Relaxed structures: Fm-3m SrSe(100) on P-4m2 InGaSb2(100) [zincblende (110)]

3 cells of SrSe(100) on 2 of InGaSb2(100), with [011] along [010]; the film is strained by +0.5% and −3.6% in the plane and +0.7% along its normal. The learned potential PET-MAD placed the film on the substrate, for up to three pairs of terminations. DFT then relaxed up to 6 Å on each side of the interface, with the rest of the substrate held and the rest of the film rigid, and the same atoms of each slab alone.

The interface (10 Ga, 10 In, 20 Sb, 18 Se and 18 Sr atoms), relaxed in r2SCAN+rVV10:
76
Lattice="4.4447 0 0 0 12.7764 0 0 0 53.76" pbc="T T F"
Sb 4.442 1.559 7.314
Sb 4.442 7.947 7.314
Ga 2.219 2.757 8.174
Ga 2.219 9.146 8.174
In 0.003 0.079 9.746
In 0.003 6.468 9.746
Sb 2.222 4.736 9.907
Sb 2.222 11.124 9.907
Sb 0 1.708 12.074
Ga 2.222 3.194 12.074
Sb 0 8.096 12.074
Ga 2.222 9.582 12.074
In 0 0 14.297
Sb 2.222 4.681 14.297
In 0 6.388 14.297
Sb 2.222 11.069 14.297
Sb 0 1.708 16.519
Ga 2.222 3.194 16.519
Sb 0 8.096 16.519
Ga 2.222 9.582 16.519
In 0 0 18.741
Sb 2.222 4.681 18.741
In 0 6.388 18.741
Sb 2.222 11.069 18.741
Sb 0 1.708 20.964
Ga 2.222 3.194 20.964
Sb 0 8.096 20.964
Ga 2.222 9.582 20.964
Sb 2.219 4.765 23.106
Sb 2.22 11.041 23.18
In 4.442 12.743 23.165
In 4.441 6.482 23.288
Sb 4.441 1.775 25.32
Ga 2.219 3.254 25.254
Ga 2.219 9.621 25.443
Sb 4.441 8.117 25.616
In 4.439 12.506 27.178
Sb 2.216 4.438 27.546
In 4.438 6.098 27.663
Sb 2.217 10.949 27.775
Se 4.441 6.525 30.452
Se 4.441 2.13 30.744
Sr 2.218 8.722 30.672
Sr 2.219 4.227 30.77
Sr 2.218 0.038 30.851
Se 4.441 10.733 30.942
Se 2.218 8.544 33.845
Se 2.218 0.066 33.943
Sr 4.441 2.174 33.881
Se 2.218 4.342 33.858
Sr 4.441 6.463 33.868
Sr 4.441 10.701 33.938
Sr 2.218 0.058 37.023
Se 4.441 2.188 37.023
Sr 2.218 4.317 37.023
Se 4.441 6.447 37.023
Sr 2.218 8.576 37.023
Se 4.441 10.706 37.023
Se 2.218 0.058 40.17
Sr 4.441 2.188 40.17
Se 2.218 4.317 40.17
Sr 4.441 6.447 40.17
Se 2.218 8.576 40.17
Sr 4.441 10.706 40.17
Sr 2.222 0.063 43.318
Se 4.442 2.192 43.292
Sr 2.222 4.322 43.318
Se 4.442 6.451 43.292
Sr 2.222 8.581 43.318
Se 4.442 10.71 43.292
Sr 4.442 2.193 46.37
Sr 4.442 6.452 46.37
Sr 4.442 10.711 46.37
Se 2.219 0.064 46.453
Se 2.219 4.323 46.453
Se 2.219 8.582 46.453

The strained slab of Fm-3m SrSe(100) alone (18 Se and 18 Sr atoms), relaxed in r2SCAN+rVV10:
36
Lattice="4.4447 0 0 0 12.7764 0 0 0 28.8" pbc="T T F"
Se 4.442 2.191 6.544
Se 4.442 6.45 6.544
Se 4.442 10.709 6.544
Sr 2.22 0.061 6.627
Sr 2.22 4.32 6.627
Sr 2.22 8.579 6.627
Se 2.219 0.06 9.705
Sr 4.442 2.188 9.679
Se 2.219 4.318 9.705
Sr 4.442 6.447 9.679
Se 2.219 8.577 9.705
Sr 4.442 10.706 9.679
Sr 2.219 0.057 12.826
Se 4.441 2.186 12.826
Sr 2.219 4.315 12.826
Se 4.441 6.445 12.826
Sr 2.219 8.574 12.826
Se 4.441 10.704 12.826
Se 2.219 0.057 15.973
Sr 4.441 2.186 15.973
Se 2.219 4.315 15.973
Sr 4.441 6.445 15.973
Se 2.219 8.574 15.973
Sr 4.441 10.704 15.973
Sr 2.223 0.061 19.121
Se 4.443 2.19 19.095
Sr 2.223 4.32 19.121
Se 4.443 6.449 19.095
Sr 2.223 8.579 19.121
Se 4.443 10.708 19.095
Sr 4.443 2.191 22.173
Sr 4.443 6.45 22.173
Sr 4.443 10.709 22.173
Se 2.22 0.062 22.256
Se 2.22 4.321 22.256
Se 2.22 8.58 22.256

The interface (10 Ga, 10 In, 20 Sb, 18 Se and 18 Sr atoms), relaxed in r2SCAN+rVV10:
76
Lattice="4.4447 0 0 0 12.7764 0 0 0 53.76" pbc="T T F"
Sb 2.215 4.46 7.337
Sb 2.215 10.848 7.337
In 4.438 5.939 8.087
In 4.438 12.327 8.087
Ga 2.228 3.246 9.719
Ga 2.228 9.634 9.719
Sb 0.003 1.752 9.779
Sb 0.003 8.14 9.779
In 0 0 11.996
Sb 2.222 4.681 11.996
In 0 6.388 11.996
Sb 2.222 11.069 11.996
Sb 0 1.708 14.219
Ga 2.222 3.194 14.219
Sb 0 8.096 14.219
Ga 2.222 9.582 14.219
In 0 0 16.441
Sb 2.222 4.681 16.441
In 0 6.388 16.441
Sb 2.222 11.069 16.441
Sb 0 1.708 18.663
Ga 2.222 3.194 18.663
Sb 0 8.096 18.663
Ga 2.222 9.582 18.663
In 0 0 20.886
Sb 2.222 4.681 20.886
In 0 6.388 20.886
Sb 2.222 11.069 20.886
Ga 2.218 3.126 23.028
Sb 4.44 1.647 23.139
Sb 4.439 8.149 23.083
Ga 2.216 9.647 23.183
Sb 2.213 4.716 25.147
In 4.435 6.413 25.264
In 4.434 12.743 25.413
Sb 2.212 11.032 25.515
Ga 2.207 2.794 26.908
Sb 4.427 7.794 27.635
Ga 2.204 9.253 27.642
Sb 4.431 1.63 27.754
Se 2.206 10.038 30.153
Sr 4.428 12.238 30.579
Sr 4.428 3.592 30.806
Se 2.206 5.699 30.825
Sr 4.429 7.772 30.819
Se 2.206 1.481 30.902
Se 4.427 12.048 33.791
Sr 2.205 1.444 33.901
Se 4.427 3.576 33.929
Sr 2.205 5.686 33.895
Se 4.427 7.879 33.883
Sr 2.204 9.983 33.9
Se 2.204 1.446 37.017
Sr 4.427 3.576 37.017
Se 2.204 5.705 37.017
Sr 4.427 7.835 37.017
Se 2.204 9.964 37.017
Sr 4.427 12.093 37.017
Sr 2.204 1.446 40.164
Se 4.427 3.576 40.164
Sr 2.204 5.705 40.164
Se 4.427 7.835 40.164
Sr 2.204 9.964 40.164
Se 4.427 12.093 40.164
Se 2.206 1.45 43.286
Sr 4.43 3.58 43.312
Se 2.206 5.709 43.286
Sr 4.43 7.839 43.312
Se 2.206 9.968 43.286
Sr 4.43 12.098 43.312
Sr 2.206 1.452 46.364
Se 4.428 3.582 46.447
Sr 2.206 5.71 46.364
Se 4.428 7.84 46.447
Sr 2.206 9.969 46.364
Se 4.428 12.099 46.447
